Relaxed point defects in Na3Ca2SbS6 (C2/m)

Each is one defect in a periodic cell, named by the atoms that it adds and removes. Nearby atoms may have rearranged, and its site needn't be the most stable one. Unless it was free, the lattice is the bulk crystal's, which may come from another functional.

One S vacancy (Ca8Na12S23Sb4, charge +2), loosely relaxed in r2SCAN:
47
Lattice="-5.7321 -5.9536 6.6064 -5.7321 5.9536 6.6064 -8.0069 -5.9536 -6.5912" pbc="T T T"
Ca -9.233 -3.826 -3.331
S -11.53 -7.757 -1.764
S -11.528 -4.147 -1.762
S -8.112 -1.808 -1.788
Na -10.32 -1.994 -0.03
Na -3.381 -1.87 0.034
Na -10.553 -5.952 0.178
Na -6.786 -3.796 0.16
S -9.23 0.002 1.713
S -9.071 -7.762 1.781
S -9.067 -4.148 1.786
S -5.577 -1.793 1.816
S -12.52 -10.168 1.904
S -12.852 -5.953 1.871
S -12.521 -1.737 1.905
S -2.427 0 1.953
Sb -11.166 0.002 3.073
Ca -11.458 -7.923 3.311
Sb -8.026 -5.96 3.291
Sb -14.909 -5.949 3.325
Ca -11.458 -3.983 3.311
Ca -4.6 -3.979 3.31
Ca -14.967 -2.129 3.274
Ca -7.985 -2.02 3.308
Sb -4.564 0.002 3.335
Ca -7.983 2.023 3.307
S -6.663 0.001 4.74
S -16.956 -5.955 4.779
S -10.088 -5.951 4.762
S -6.988 -4.157 4.792
S -13.841 -4.14 4.821
S -10.51 -1.729 4.753
S -10.51 1.73 4.753
S -6.988 4.154 4.797
Na -5.768 -5.954 6.594
Na -12.48 -5.949 6.555
Na -9.107 -4.079 6.642
Na -16.053 -3.958 6.571
Na -5.771 -1.909 6.57
Na -9.198 -0.001 6.6
Na -5.77 1.909 6.57
Na -12.518 -2.152 6.765
S -11.307 -4.157 8.422
S -7.947 -1.775 8.39
S -11.716 0.002 8.408
S -7.948 1.777 8.384
Ca -10.336 -1.973 9.917

One S vacancy (Ca8Na12S23Sb4, charge -2), loosely relaxed in r2SCAN:
47
Lattice="-5.7321 -5.9536 6.6064 -5.7321 5.9536 6.6064 -8.0069 -5.9536 -6.5912" pbc="T T T"
Ca -9.173 -3.781 -3.443
S -11.485 -7.749 -1.819
S -11.485 -4.156 -1.822
S -8.045 -2.05 -1.635
Na -3.417 -1.985 -0.022
Na -10.356 -1.928 -0.031
Na -13.693 -7.876 0.083
Na -13.694 -4.027 0.078
Na -6.727 -3.776 0.107
Na -10.513 -5.952 0.171
S -12.579 -9.962 1.692
S -12.579 -1.944 1.697
S -9.033 -7.76 1.794
S -12.652 -5.95 1.817
S -9.034 -4.141 1.787
S -5.621 -1.775 1.833
S -9.41 -0.001 1.879
S -2.437 0.003 1.908
Ca -14.909 -2.171 3.164
Ca -11.493 -7.974 3.329
Sb -14.921 -5.955 3.297
Sb -8.036 -5.948 3.295
Ca -4.574 -3.996 3.293
Ca -11.488 -3.932 3.329
Sb -11.436 0.002 3.305
Sb -4.554 0 3.319
Ca -8.04 -2.001 3.357
Ca -8.041 1.999 3.357
S -10.093 -5.954 4.762
S -6.973 -4.165 4.77
S -6.622 0 4.777
S -6.975 4.168 4.763
S -17.169 -5.951 4.864
S -10.318 -1.913 4.906
S -10.316 1.92 4.908
S -13.776 -3.905 4.968
Na -19.396 -5.956 6.593
Na -12.624 -5.954 6.555
Na -16.084 -4.024 6.579
Na -9.153 -3.966 6.583
Na -9.188 0.001 6.574
Na -12.46 -2.181 6.72
S -8.048 -1.88 8.259
S -8.046 1.877 8.262
S -11.354 -4.178 8.441
S -11.717 0.001 8.387
Ca -10.305 -1.954 9.898

One S vacancy (Ca8Na12S23Sb4, charge +1, atomic moments summing to 0.6 μB), relaxed in r2SCAN:
47
Lattice="-5.7321 -5.9536 6.6064 -5.7321 5.9536 6.6064 -8.0069 -5.9536 -6.5912" pbc="T T T"
Ca -9.206 -3.821 -3.393
S -11.501 -7.751 -1.786
S -11.499 -4.152 -1.786
S -8.124 -1.81 -1.791
Na -10.331 -1.978 -0.004
Na -3.419 -1.916 -0.019
Na -0.009 0.002 0.001
Na -10.55 -5.952 0.178
Na -6.756 -3.784 0.153
S -12.552 -10.058 1.787
S -9.055 -7.763 1.775
S -9.052 -4.147 1.782
S -12.556 -1.848 1.787
S -5.59 -1.792 1.829
S -9.308 0.003 1.792
S -12.847 -5.954 1.88
S -2.444 0 1.915
Ca -14.941 -2.137 3.214
Sb -11.288 -0.002 3.179
Ca -11.454 -7.954 3.308
Sb -8.018 -5.96 3.286
Sb -14.911 -5.944 3.318
Ca -11.456 -3.95 3.308
Ca -4.596 -3.976 3.311
Ca -8.014 -2.002 3.341
Sb -4.559 0.003 3.331
Ca -8.012 2.008 3.341
S -10.089 -5.951 4.738
S -16.956 -5.957 4.776
S -6.978 -4.164 4.786
S -13.851 -4.138 4.824
S -6.628 0.002 4.765
S -6.975 4.163 4.793
S -10.425 -1.844 4.854
S -10.425 1.844 4.85
Na -12.524 -5.954 6.581
Na -16.066 -3.977 6.597
Na -9.148 -4.035 6.59
Na -5.734 -1.951 6.599
Na -9.21 0.001 6.584
Na -5.732 1.95 6.601
Na -12.486 -2.165 6.763
S -11.322 -4.16 8.433
S -7.959 -1.761 8.382
S -11.703 0.004 8.406
S -7.963 1.766 8.374
Ca -10.334 -1.976 9.917

One S vacancy (Ca8Na12S23Sb4, charge -3, atomic moments summing to 0.7 μB), loosely relaxed in r2SCAN:
47
Lattice="-5.7321 -5.9536 6.6064 -5.7321 5.9536 6.6064 -8.0069 -5.9536 -6.5912" pbc="T T T"
Ca -9.185 -3.793 -3.432
S -11.43 -7.827 -1.752
S -11.429 -4.078 -1.752
S -8.03 -2.04 -1.643
Na -10.362 -1.948 -0.056
Na -3.427 -1.97 0.002
Na -13.693 0.001 0.017
Na -13.694 -7.869 0.053
Na -13.692 -4.035 0.054
Na -6.729 -3.769 0.117
Na -10.523 -5.952 0.154
S -12.571 -9.948 1.699
S -12.57 -1.956 1.699
S -9.042 -7.756 1.794
S -12.658 -5.952 1.816
S -9.044 -4.15 1.795
S -5.667 -1.84 1.784
S -9.422 0.002 1.868
S -2.325 0.001 1.862
Ca -14.919 -2.16 3.174
Ca -11.49 -7.969 3.33
Sb -14.935 -5.954 3.297
Sb -8.031 -5.954 3.289
Ca -4.574 -3.967 3.298
Ca -11.49 -3.935 3.33
Ca -8.024 -1.987 3.349
Sb -11.447 0.001 3.295
Sb -4.542 0.002 3.331
Ca -8.024 1.989 3.349
S -10.091 -5.952 4.765
S -6.981 -4.164 4.768
S -6.715 0.002 4.823
S -6.98 4.165 4.769
S -17.187 -5.953 4.855
S -10.323 -1.916 4.895
S -10.324 1.919 4.897
S -13.764 -3.912 4.965
Na -9.156 0 6.545
Na -12.598 -5.953 6.567
Na -16.098 -4.004 6.552
Na -9.158 -3.981 6.609
Na -12.457 -2.184 6.725
S -8.045 -1.88 8.268
S -8.045 1.879 8.268
S -11.4 -4.114 8.391
S -11.709 0.001 8.397
Ca -10.307 -1.986 9.904

One Ca vacancy (Ca7Na12S24Sb4, charge -2), relaxed in r2SCAN:
47
Lattice="-5.7321 -5.9536 6.6064 -5.7321 5.9536 6.6064 -8.0069 -5.9536 -6.5912" pbc="T T T"
Na -8.048 -5.909 -6.508
S -11.562 -7.778 -1.758
S -7.732 -5.993 -1.842
S -11.636 -4.165 -1.765
S -8.096 -1.723 -1.778
Na -10.27 -5.909 -0.075
Na -6.921 -4.019 -0.076
Na -10.281 -1.955 -0.056
Na -3.463 -1.953 0.01
Na -13.759 -7.92 0.075
S -12.402 -10.12 1.783
S -9.07 -7.755 1.804
S -12.789 -5.941 1.843
S -9.052 -4.163 1.801
S -12.478 -1.822 1.775
S -5.657 -1.813 1.814
S -2.562 -0.043 1.834
S -9.347 -0.029 1.86
Ca -11.527 -7.982 3.306
Sb -14.882 -6.001 3.307
Sb -8.017 -5.976 3.301
Ca -11.46 -3.949 3.306
Ca -4.569 -3.948 3.299
Ca -8.017 -2.014 3.303
Ca -14.887 -1.904 3.311
Sb -11.487 0.021 3.289
Sb -4.535 0.023 3.316
Ca -8.014 1.99 3.302
S -10.09 -5.955 4.744
S -6.678 -0.032 4.742
S -16.977 -5.943 4.768
S -6.976 -4.163 4.801
S -13.857 -4.098 4.784
S -10.376 -1.814 4.796
S -10.387 1.823 4.817
S -6.964 4.154 4.798
Na -12.615 -5.927 6.606
Na -16.016 -4.045 6.602
Na -12.574 -1.953 6.592
Na -9.148 0.028 6.605
Na -5.755 1.909 6.606
Na -9.103 -4.016 6.685
S -11.375 -4.133 8.394
S -7.938 -1.724 8.381
S -7.905 1.855 8.43
S -11.672 -0.001 8.467
Ca -10.238 -2.031 9.907

One Ca vacancy (Ca7Na12S24Sb4, charge -1, atomic moments summing to 0.6 μB), relaxed in r2SCAN:
47
Lattice="-5.7321 -5.9536 6.6064 -5.7321 5.9536 6.6064 -8.0069 -5.9536 -6.5912" pbc="T T T"
Na -8.045 -5.921 -6.52
S -7.745 -5.981 -1.886
S -11.566 -7.774 -1.769
S -11.603 -4.176 -1.802
S -8.095 -1.723 -1.789
Na -10.271 -5.919 -0.061
Na -6.92 -4.011 -0.078
Na -10.285 -1.96 -0.063
Na -3.448 -1.974 -0.006
Na -13.754 -7.919 0.078
S -12.433 -10.127 1.817
S -9.065 -7.748 1.812
S -12.797 -5.933 1.846
S -9.055 -4.15 1.798
S -12.471 -1.825 1.781
S -5.629 -1.804 1.809
S -9.347 -0.021 1.843
S -2.556 -0.034 1.881
Ca -11.51 -7.965 3.312
Sb -14.888 -5.995 3.309
Sb -8.019 -5.951 3.302
Ca -11.452 -3.958 3.305
Ca -4.576 -3.96 3.3
Ca -14.884 -1.954 3.31
Ca -8.014 -2.011 3.303
Sb -11.45 0.008 3.27
Sb -4.583 0.01 3.332
Ca -8.013 1.993 3.302
S -10.081 -5.954 4.762
S -16.977 -5.936 4.774
S -6.972 -4.154 4.805
S -13.85 -4.115 4.793
S -10.398 -1.8 4.797
S -6.685 -0.022 4.765
S -10.394 1.808 4.805
S -6.965 4.162 4.788
Na -12.6 -5.926 6.611
Na -16.02 -4.026 6.605
Na -12.583 -1.972 6.602
Na -9.167 0.025 6.609
Na -5.746 1.93 6.604
Na -9.102 -4.006 6.684
S -11.365 -4.141 8.403
S -7.934 -1.727 8.393
S -7.911 1.842 8.417
S -11.685 -0.004 8.453
Ca -10.25 -2.014 9.902

One Sb vacancy (Ca8Na12S24Sb3, charge -5), relaxed in r2SCAN:
47
Lattice="-5.7321 -5.9536 6.6064 -5.7321 5.9536 6.6064 -8.0069 -5.9536 -6.5912" pbc="T T T"
Ca -9.154 -3.774 -3.292
S -7.834 -5.955 -1.909
S -11.57 -7.779 -1.803
S -11.568 -4.13 -1.798
S -7.934 -2.11 -1.503
Na -10.282 -1.814 -0.151
Na -10.334 -5.956 0.05
Na -6.869 -4.047 -0.029
Na -3.431 -1.911 0.036
Na -13.756 -7.766 0.175
Na -13.758 -4.148 0.173
S -12.456 -5.955 1.698
S -12.473 -10.086 1.823
S -12.475 -1.826 1.818
S -5.653 -1.766 1.836
S -9.368 -0.001 1.84
S -9.034 -7.768 1.853
S -9.034 -4.146 1.852
S -2.469 -0.002 1.917
Ca -4.455 -4.04 3.248
Sb -8.018 -5.956 3.306
Ca -14.887 -2.184 3.314
Ca -8.018 -1.991 3.305
Sb -11.473 -0.006 3.31
Sb -4.563 0.002 3.301
Ca -8.017 1.986 3.307
Ca -11.58 -7.873 3.365
Ca -11.581 -4.036 3.363
S -10.087 -5.954 4.804
S -7 -4.143 4.759
S -10.38 -1.769 4.779
S -6.666 -0.003 4.774
S -10.381 1.761 4.778
S -7 4.14 4.759
S -17.318 -5.957 4.933
S -13.67 -3.852 5.099
Na -12.716 -5.952 6.538
Na -16.02 -4.144 6.455
Na -9.158 -4.046 6.648
Na -12.607 -1.914 6.573
Na -9.059 -0.006 6.688
S -8.098 -2.107 8.12
S -8.1 2.105 8.115
S -11.387 -4.186 8.441
S -11.682 -0.005 8.414
Ca -10.186 -1.92 9.856
Na -11.436 -0.001 13.17

One Sb vacancy (Ca8Na12S24Sb3, charge -4, atomic moments summing to 0.6 μB), relaxed in r2SCAN:
47
Lattice="-5.7321 -5.9536 6.6064 -5.7321 5.9536 6.6064 -8.0069 -5.9536 -6.5912" pbc="T T T"
Ca -9.152 -3.811 -3.292
S -7.821 -5.96 -1.902
S -11.569 -7.769 -1.787
S -11.571 -4.144 -1.79
S -7.952 -2.1 -1.523
Na -10.272 -1.849 -0.113
Na -6.878 -4.045 -0.029
Na -3.425 -1.914 0.035
Na -13.77 -7.804 0.131
Na -10.344 -5.955 0.052
Na -13.773 -4.11 0.133
S -12.545 -5.958 1.73
S -12.472 -10.092 1.809
S -9.058 -7.76 1.849
S -9.057 -4.152 1.848
S -12.471 -1.816 1.815
S -5.659 -1.769 1.826
S -9.368 -0.003 1.847
S -2.482 0.002 1.909
Ca -4.464 -4.007 3.233
Sb -8.023 -5.956 3.303
Ca -14.891 -2.147 3.313
Ca -8.017 -1.998 3.307
Sb -11.464 0.003 3.311
Sb -4.572 -0.005 3.302
Ca -8.017 1.993 3.307
Ca -11.569 -7.902 3.381
Ca -11.568 -4.013 3.379
S -10.085 -5.957 4.803
S -6.977 -4.159 4.76
S -10.383 -1.768 4.782
S -6.667 -0.002 4.767
S -10.377 1.765 4.788
S -6.978 4.154 4.761
S -17.233 -5.955 4.897
S -13.685 -3.857 5.079
Na -12.708 -5.951 6.54
Na -16.003 -4.112 6.495
Na -19.429 -5.956 6.58
Na -9.156 -4.04 6.639
Na -12.61 -1.918 6.582
Na -9.06 -0.006 6.683
S -8.08 -2.101 8.14
S -8.083 2.096 8.136
S -11.386 -4.187 8.437
S -11.683 -0.001 8.421
Ca -10.196 -1.948 9.84

One interstitial S atom (Ca8Na12S25Sb4, charge -2), loosely relaxed in r2SCAN:
49
Lattice="-5.7321 -5.9536 6.6064 -5.7321 5.9536 6.6064 -8.0069 -5.9536 -6.5912" pbc="T T T"
Ca -9.198 -3.915 -3.305
S -7.872 -5.889 -1.872
S -8.171 -1.797 -1.791
S -11.473 -7.799 -1.698
S -11.499 -4.167 -1.722
Na -3.442 -1.829 0.023
Na -10.329 -5.893 0.112
Na -6.951 -3.96 0.084
Na -10.301 -1.93 0.068
S -9.259 -7.83 1.743
S -9.158 -3.95 1.715
S -12.534 -10.084 1.835
S -12.849 -5.917 1.836
S -12.509 -1.786 1.842
S -5.589 -1.777 1.854
S -2.366 -0.069 1.901
S -9.421 0.075 1.966
Ca -11.514 -7.88 3.327
Sb -14.932 -5.941 3.311
Sb -8.038 -5.94 3.284
Ca -11.44 -3.963 3.319
Ca -4.589 -3.977 3.318
Ca -14.852 -2.031 3.33
Ca -8.009 -1.979 3.316
Sb -11.497 0.024 3.325
Sb -4.443 -0.112 3.442
Ca -8.253 2.117 3.575
S -6.613 0.076 4.694
S -16.996 -5.973 4.786
S -13.899 -4.184 4.785
S -10.443 -1.781 4.834
S -10.316 -5.94 4.865
S -6.798 -3.927 4.912
S -10.583 1.853 4.914
S -6.901 4.051 5.002
Na -8.977 -4.035 6.277
Na -12.565 -5.953 6.539
Na -5.726 -5.92 6.597
Na -5.772 -1.924 6.603
Na -12.656 -1.557 6.557
Na -5.754 2.012 6.592
Na -15.995 -3.989 6.696
Na -9.29 0.022 6.694
S -12.428 -3.617 8.075
S -10.546 -4.321 8.294
S -7.949 -1.766 8.431
S -11.508 0.068 8.389
S -7.937 1.83 8.406
Ca -10.443 -2.006 9.898

One interstitial S atom (Ca8Na12S25Sb4, charge -1, atomic moments summing to 0.6 μB), loosely relaxed in r2SCAN:
49
Lattice="-5.7321 -5.9536 6.6064 -5.7321 5.9536 6.6064 -8.0069 -5.9536 -6.5912" pbc="T T T"
Ca -9.191 -3.911 -3.303
S -7.879 -5.894 -1.878
S -8.159 -1.783 -1.78
S -11.485 -7.814 -1.7
S -11.504 -4.156 -1.723
Na -13.715 -11.872 0.011
Na -3.452 -1.848 0.043
Na -10.343 -5.897 0.106
Na -6.972 -3.957 0.063
Na -10.299 -1.916 0.056
S -12.523 -10.067 1.826
S -9.216 -7.766 1.81
S -12.839 -5.928 1.849
S -9.119 -4.02 1.782
S -12.502 -1.793 1.828
S -5.597 -1.776 1.85
S -2.372 -0.062 1.895
S -9.429 0.076 1.967
Ca -11.52 -7.892 3.342
Sb -14.922 -5.934 3.306
Sb -8.038 -5.936 3.302
Ca -4.578 -3.968 3.295
Ca -11.457 -3.948 3.323
Ca -14.852 -2.034 3.319
Ca -8.008 -1.953 3.315
Sb -11.51 0.028 3.322
Sb -4.439 -0.114 3.438
Ca -8.259 2.084 3.595
S -6.605 0.072 4.713
S -16.996 -5.967 4.766
S -10.202 -5.921 4.825
S -13.886 -4.182 4.79
S -6.847 -4.015 4.834
S -10.44 -1.776 4.828
S -10.59 1.845 4.929
S -6.947 4.124 4.94
Na -8.955 -3.976 6.322
Na -12.544 -5.942 6.547
Na -12.663 -1.59 6.524
Na -5.771 -1.932 6.605
Na -5.735 2.003 6.608
Na -15.985 -4.002 6.688
Na -9.311 0.009 6.703
S -12.446 -3.614 8.089
S -10.567 -4.328 8.287
S -7.952 -1.766 8.424
S -11.605 0.058 8.426
S -7.943 1.825 8.386
Ca -10.422 -2.017 9.894

One interstitial Na atom (Ca8Na13S24Sb4, charge +1), relaxed in r2SCAN:
49
Lattice="-5.7321 -5.9536 6.6064 -5.7321 5.9536 6.6064 -8.0069 -5.9536 -6.5912" pbc="T T T"
Ca -9.152 -3.94 -3.341
S -7.754 -5.954 -2.055
S -11.538 -7.763 -1.802
S -11.535 -4.14 -1.799
S -8.127 -1.807 -1.796
Na -6.661 -3.558 -0.025
Na -10.295 -1.945 -0.005
Na -3.411 -1.939 0.026
Na -13.698 -0.002 0.034
Na -6.899 -0.001 0.031
Na -10.873 -5.951 0.124
Na -8.068 -5.959 0.383
S -12.453 -10.084 1.769
S -12.453 -1.825 1.769
S -5.609 -1.797 1.823
S -9.317 0.002 1.822
S -2.514 -0.001 1.843
S -9.077 -7.784 1.861
S -12.855 -5.952 1.894
S -9.077 -4.124 1.855
Sb -11.393 -0.001 3.22
Ca -11.47 -7.955 3.316
Sb -14.925 -5.952 3.324
Ca -11.468 -3.951 3.315
Ca -4.578 -3.957 3.314
Ca -14.884 -2.014 3.266
Ca -7.996 -1.981 3.328
Sb -4.553 0.005 3.314
Ca -7.994 1.98 3.329
Sb -8.024 -5.95 3.449
S -16.969 -5.954 4.774
S -10.115 -5.953 4.802
S -13.857 -4.146 4.812
S -6.965 -4.146 4.844
S -10.393 -1.792 4.777
S -6.617 -0.001 4.767
S -10.393 1.792 4.775
S -6.969 4.149 4.84
Na -16.03 -4.007 6.6
Na -9.139 -4.016 6.635
Na -12.39 -2.402 6.583
Na -5.759 -1.969 6.612
Na -9.174 -0.001 6.596
Na -5.759 1.973 6.611
S -11.342 -4.155 8.427
S -7.937 -1.788 8.409
S -7.937 1.79 8.406
S -11.689 -0.001 8.491
Ca -10.312 -1.998 9.921

One interstitial Ca atom (Ca9Na12S24Sb4, charge +2), loosely relaxed in r2SCAN:
49
Lattice="-5.7321 -5.9536 6.6064 -5.7321 5.9536 6.6064 -8.0069 -5.9536 -6.5912" pbc="T T T"
Ca -9.162 -3.917 -3.374
S -7.75 -5.952 -2.149
S -11.515 -7.769 -1.796
S -11.516 -4.136 -1.795
S -8.145 -1.807 -1.795
Na -6.562 -3.349 -0.081
Na -10.306 -1.94 -0.021
Na -13.687 -0.001 0.043
Na -6.931 -0.001 0.043
Na -11.087 -5.952 0.101
Na -3.392 -1.944 0.059
Ca -8.072 -5.956 0.379
S -12.445 -10.083 1.755
S -12.445 -1.824 1.756
S -5.599 -1.784 1.842
S -9.282 -0.001 1.791
S -2.509 0.002 1.844
S -9.092 -7.819 1.883
S -12.89 -5.953 1.929
S -9.093 -4.09 1.876
Ca -14.895 -2.036 3.234
Sb -11.346 0.002 3.163
Ca -11.499 -7.96 3.318
Sb -14.963 -5.954 3.326
Ca -11.496 -3.947 3.316
Ca -4.56 -3.937 3.323
Ca -7.979 -1.951 3.344
Sb -4.533 0.002 3.323
Ca -7.978 1.946 3.344
Sb -8.024 -5.952 3.564
S -16.992 -5.953 4.777
S -10.128 -5.954 4.822
S -13.876 -4.147 4.811
S -10.395 -1.78 4.753
S -6.587 -0.002 4.791
S -10.393 1.781 4.755
S -6.962 -4.137 4.853
S -6.965 4.137 4.852
Na -12.295 -2.607 6.52
Na -16.038 -4.013 6.588
Na -5.767 -1.984 6.627
Na -9.146 0 6.567
Na -5.769 1.983 6.626
Na -9.122 -4.007 6.664
S -11.331 -4.167 8.446
S -7.953 -1.782 8.393
S -7.952 1.782 8.394
S -11.676 0 8.513
Ca -10.293 -2.015 9.929

One interstitial Ca atom (Ca9Na12S24Sb4, charge +1, atomic moments summing to 0.7 μB), relaxed in r2SCAN:
49
Lattice="-5.7321 -5.9536 6.6064 -5.7321 5.9536 6.6064 -8.0069 -5.9536 -6.5912" pbc="T T T"
Ca -9.161 -3.942 -3.325
S -7.763 -5.953 -2.013
S -11.55 -7.769 -1.805
S -11.554 -4.138 -1.81
S -8.121 -1.793 -1.825
Na -6.622 -3.368 -0.097
Na -10.302 -1.943 -0.011
Na -6.919 0.001 0.037
Na -10.966 -5.951 0.083
Na -3.407 -1.957 0.068
Na -13.689 -0.003 0.053
Ca -7.991 -5.955 0.562
S -9.17 -7.966 1.678
S -9.169 -3.94 1.675
S -12.483 -10.11 1.782
S -12.478 -1.795 1.789
S -5.608 -1.794 1.833
S -9.327 -0.004 1.814
S -2.517 0.002 1.847
S -12.863 -5.955 1.886
Sb -11.381 0.007 3.216
Ca -11.45 -7.96 3.265
Sb -14.936 -5.956 3.312
Ca -11.448 -3.953 3.262
Ca -4.567 -3.962 3.31
Ca -14.894 -2.01 3.281
Ca -8.008 -1.992 3.302
Sb -4.56 -0.002 3.318
Ca -8.013 1.989 3.302
Sb -8 -5.952 3.695
S -16.965 -5.951 4.786
S -13.852 -4.161 4.78
S -10.397 -1.795 4.756
S -6.632 0.001 4.755
S -10.395 1.798 4.765
S -10.179 -5.955 4.874
S -6.936 -4.09 4.929
S -6.937 4.089 4.926
Na -12.348 -2.587 6.508
Na -16.03 -4.012 6.598
Na -5.768 -1.967 6.605
Na -9.192 0 6.612
Na -5.769 1.967 6.607
Na -9.142 -3.995 6.672
S -11.34 -4.158 8.443
S -7.92 -1.801 8.405
S -11.459 0.002 8.398
S -7.919 1.799 8.408
Ca -10.298 -1.986 9.917

One interstitial Sb atom (Ca8Na12S24Sb5, charge +5), loosely relaxed in r2SCAN:
49
Lattice="-5.7321 -5.9536 6.6064 -5.7321 5.9536 6.6064 -8.0069 -5.9536 -6.5912" pbc="T T T"
Na -8.091 -6.002 -6.489
Ca -9.269 -3.955 -3.275
S -8.148 -1.81 -1.881
S -11.665 -4.174 -1.842
S -7.978 -5.918 -1.722
S -11.457 -7.84 -1.624
Na -6.388 -0.497 -0.253
Na -10.332 -5.896 0.038
Na -10.292 -1.943 -0.03
Na -13.75 -7.835 0.068
Na -13.692 -4.002 0.083
Na -6.92 -3.974 0.053
Na -3.365 -1.949 0.068
S -9.066 -8.08 1.535
S -9.11 0.141 1.601
S -12.612 -10.163 1.896
S -12.844 -5.907 1.932
S -8.99 -4.219 1.862
S -5.518 -1.83 1.904
S -12.434 -1.743 1.887
S -2.627 0.016 1.894
Sb -15.018 -6.21 3.115
Ca -11.49 -7.979 3.219
Ca -4.499 -3.974 3.348
Ca -11.343 -3.929 3.31
Ca -14.897 -1.952 3.312
Ca -7.929 -1.969 3.258
Sb -7.82 -5.696 3.537
Sb -4.465 -0.245 3.541
Sb -11.757 0.054 3.498
Ca -8.075 2.007 3.737
S -16.926 -6.07 4.698
S -10 -6.034 4.65
S -10.318 -1.624 4.652
S -6.609 -0.037 4.776
S -10.559 1.842 4.838
S -6.943 4.236 4.827
S -13.727 -4.049 4.911
S -6.891 -4.006 4.95
Na -16.673 -4.108 6.486
Na -12.246 -1.476 6.53
Na -9.169 -4.059 6.555
Na -9.142 0.056 6.629
Sb -13.76 -4.001 7.222
S -11.591 -3.987 8.075
S -8.02 -1.915 8.263
S -7.855 1.773 8.478
S -11.675 0.103 8.555
Ca -10.375 -2.004 9.869

One interstitial Sb atom (Ca8Na12S24Sb5, charge +3), loosely relaxed in r2SCAN:
49
Lattice="-5.7321 -5.9536 6.6064 -5.7321 5.9536 6.6064 -8.0069 -5.9536 -6.5912" pbc="T T T"
S -6.765 -4.207 -4.647
Ca -9.197 -3.946 -3.177
S -11.66 -7.803 -1.83
S -11.664 -4.104 -1.835
S -8.131 -1.761 -1.816
S -8.002 -5.955 -1.374
Na -6.632 -3.449 -0.242
Na -10.89 -5.952 -0.102
Na -10.414 -1.892 -0.135
Na -6.908 0.001 0.024
Na -13.651 0.005 0.14
Na -3.354 -2.017 0.183
Sb -8.011 -5.951 1.05
S -9.19 -7.979 1.43
S -9.192 -3.923 1.426
S -9.256 -0.004 1.695
S -12.815 -5.954 1.848
S -5.619 -1.811 1.761
S -2.467 0.002 1.925
S -12.499 -1.747 1.958
Sb -11.163 0 3.137
Ca -4.586 -3.949 3.242
Ca -11.487 -7.916 3.285
Sb -14.922 -5.959 3.289
Ca -11.485 -3.993 3.285
Ca -7.944 -1.992 3.251
Sb -4.59 -0.005 3.28
Ca -7.947 1.991 3.25
Ca -14.932 -2.006 3.429
Sb -8.019 -5.951 4.057
S -17.038 -5.95 4.692
S -10.325 -1.793 4.691
S -6.676 0.001 4.7
S -10.325 1.793 4.691
S -13.865 -4.196 4.786
S -10.222 -5.957 4.987
S -6.899 -4.05 4.997
S -6.899 4.052 4.998
Na -12.368 -2.505 6.363
Na -16.136 -4.06 6.48
Na -8.99 0.002 6.488
Na -5.779 -1.903 6.613
Na -5.781 1.902 6.615
Na -9.088 -3.943 6.787
S -11.413 0.004 8.042
S -11.35 -4.142 8.371
S -7.902 -1.816 8.416
S -7.9 1.812 8.422
Ca -10.317 -1.998 9.847

S in place of one Na atom (Ca8Na11S25Sb4, charge +1), relaxed in r2SCAN:
48
Lattice="-5.7321 -5.9536 6.6064 -5.7321 5.9536 6.6064 -8.0069 -5.9536 -6.5912" pbc="T T T"
Ca -9.057 -3.965 -3.326
S -7.802 -5.948 -1.863
S -11.517 -4.17 -1.9
S -11.521 -7.715 -1.847
S -8.087 -1.798 -1.839
Na -10.362 -5.961 0.04
Na -6.905 -4.033 -0.018
Na -3.436 -1.982 -0.034
Na -10.23 -1.941 0.027
Na -6.859 -0.045 0.013
Na -13.697 -3.961 0.051
S -2.369 0.023 1.703
S -12.434 -10.141 1.796
S -9.022 -7.795 1.794
S -9.044 -4.158 1.793
S -12.433 -1.806 1.81
S -12.719 -5.813 1.897
S -5.592 -1.793 1.878
S -9.314 -0.021 1.917
S -5.642 1.685 1.929
Sb -4.289 -0.057 3.145
Ca -11.46 -7.926 3.24
Sb -8.03 -5.992 3.28
Sb -14.74 -5.815 3.343
Ca -4.569 -3.999 3.322
Ca -14.828 -1.987 3.279
Sb -11.445 0.005 3.307
Ca -11.39 -3.92 3.358
Ca -8.023 -2.051 3.371
Ca -8.083 2.004 3.357
S -16.913 -6.049 4.671
S -7.013 -4.279 4.739
S -10.103 -6.003 4.752
S -10.455 1.848 4.8
S -6.961 4.081 4.834
S -13.824 -4.097 4.874
S -10.42 -1.789 4.857
S -6.868 -0.212 5.213
Na -9.194 -4.032 6.508
Na -19.373 -5.96 6.572
Na -16.033 -4.101 6.623
Na -12.631 -1.894 6.573
S -6.532 -1.741 6.574
Na -9.379 0.13 6.636
S -7.782 -1.688 8.185
S -11.651 -0.035 8.421
S -7.905 1.845 8.419
Ca -10.43 -2.013 9.927

S in place of one Na atom (Ca8Na11S25Sb4, charge +3), loosely relaxed in r2SCAN:
48
Lattice="-5.7321 -5.9536 6.6064 -5.7321 5.9536 6.6064 -8.0069 -5.9536 -6.5912" pbc="T T T"
Ca -9.166 -3.993 -3.298
S -7.735 -5.953 -1.862
S -11.551 -7.783 -1.757
S -11.539 -4.176 -1.782
S -8.176 -1.71 -1.844
S -13.53 -0.566 -0.17
Na -10.226 -5.989 -0.07
Na -10.272 -2.004 -0.022
Na -6.799 -4.006 0.058
Na -3.48 -1.836 0.056
S -12.813 -1.806 1.332
S -12.641 -5.984 1.718
S -9.121 -4.051 1.667
S -5.625 -1.801 1.81
S -9.461 0.049 1.84
S -12.439 -10.063 1.92
S -2.544 0.002 1.867
S -8.959 -7.721 1.952
Sb -14.595 -5.973 3.072
Sb -8.107 -5.694 3.161
Ca -8.033 -1.94 3.239
Ca -11.431 -3.977 3.284
Ca -14.967 -1.969 3.304
Sb -4.572 -0.005 3.318
Ca -7.981 1.915 3.286
Ca -11.404 -7.924 3.366
Ca -4.654 -3.931 3.371
Sb -11.337 0.284 3.48
S -10.061 -5.89 4.73
S -13.871 -4.182 4.701
S -10.489 -1.752 4.667
S -7.091 -4.098 4.751
S -6.669 -0.04 4.75
S -10.295 1.917 4.95
S -6.744 4.189 5.207
S -17.609 -6.061 5.281
Na -5.752 1.825 6.547
Na -12.587 -5.922 6.617
Na -16.097 -3.959 6.61
Na -5.744 -2.018 6.555
Na -12.555 -1.936 6.647
Na -9.115 -0.048 6.602
Na -9.152 -4.058 6.653
S -11.367 -4.131 8.431
S -7.895 -1.784 8.458
S -11.688 0.003 8.539
S -7.97 1.684 8.531
Ca -10.295 -2.054 9.91
